Relaxed structures: Fm-3m PbTe(111) on P63/mmc MoTe2(0001)

4 cells of PbTe(111) on 7 of MoTe2(0001), with [1-10] along [5-4-10]; the film is strained by +1.9% and +1.9% in the plane and −2.5% along its normal. The learned potential PET-MAD placed the film on the substrate, for up to three pairs of terminations. DFT then relaxed up to 6 Å on each side of the interface, with the rest of the substrate held and the rest of the film rigid, and the same atoms of each slab alone.

The strained slab of Fm-3m PbTe(111) alone (24 Pb and 24 Te atoms), relaxed in r2SCAN+rVV10:
48
Lattice="-1.7729 9.2123 0 -7.0916 -6.1415 0 0 0 34.56" pbc="T T F"
Pb -3.115 -2.01 6.692
Pb -7.548 -0.475 6.692
Te -4.864 0.107 8.066
Te -1.301 3.228 8.114
Te -5.732 4.764 8.114
Te -2.204 7.784 8.066
Pb -5.767 -2.498 9.812
Pb -3.106 5.178 9.812
Pb -2.213 0.593 10.108
Pb -6.644 2.13 10.108
Te -6.638 -5.017 11.776
Te -3.068 -1.878 11.823
Te -7.5 -0.343 11.824
Te -3.978 2.659 11.776
Pb -4.855 0.125 13.633
Pb -1.31 3.196 13.633
Pb -5.742 4.731 13.633
Pb -2.196 7.802 13.633
Te -5.742 -2.434 15.463
Te -2.196 0.637 15.463
Te -6.628 2.172 15.463
Te -3.083 5.243 15.463
Pb -6.628 -4.993 17.294
Pb -3.083 -1.922 17.294
Pb -7.515 -0.387 17.294
Pb -3.969 2.684 17.294
Te -4.855 0.125 19.125
Te -1.31 3.196 19.125
Te -5.742 4.731 19.125
Te -2.196 7.802 19.125
Pb -5.742 -2.434 20.956
Pb -2.196 0.637 20.956
Pb -6.628 2.172 20.956
Pb -3.083 5.243 20.956
Te -6.628 -4.993 22.787
Te -3.083 -1.922 22.787
Te -7.515 -0.387 22.787
Te -3.969 2.684 22.787
Pb -4.841 0.176 24.488
Pb -2.182 7.853 24.488
Pb -1.287 3.267 24.782
Pb -5.719 4.802 24.782
Te -5.762 -2.492 26.511
Te -2.182 0.683 26.536
Te -6.614 2.218 26.536
Te -3.102 5.185 26.511
Pb -6.606 -4.916 27.971
Pb -3.947 2.761 27.971
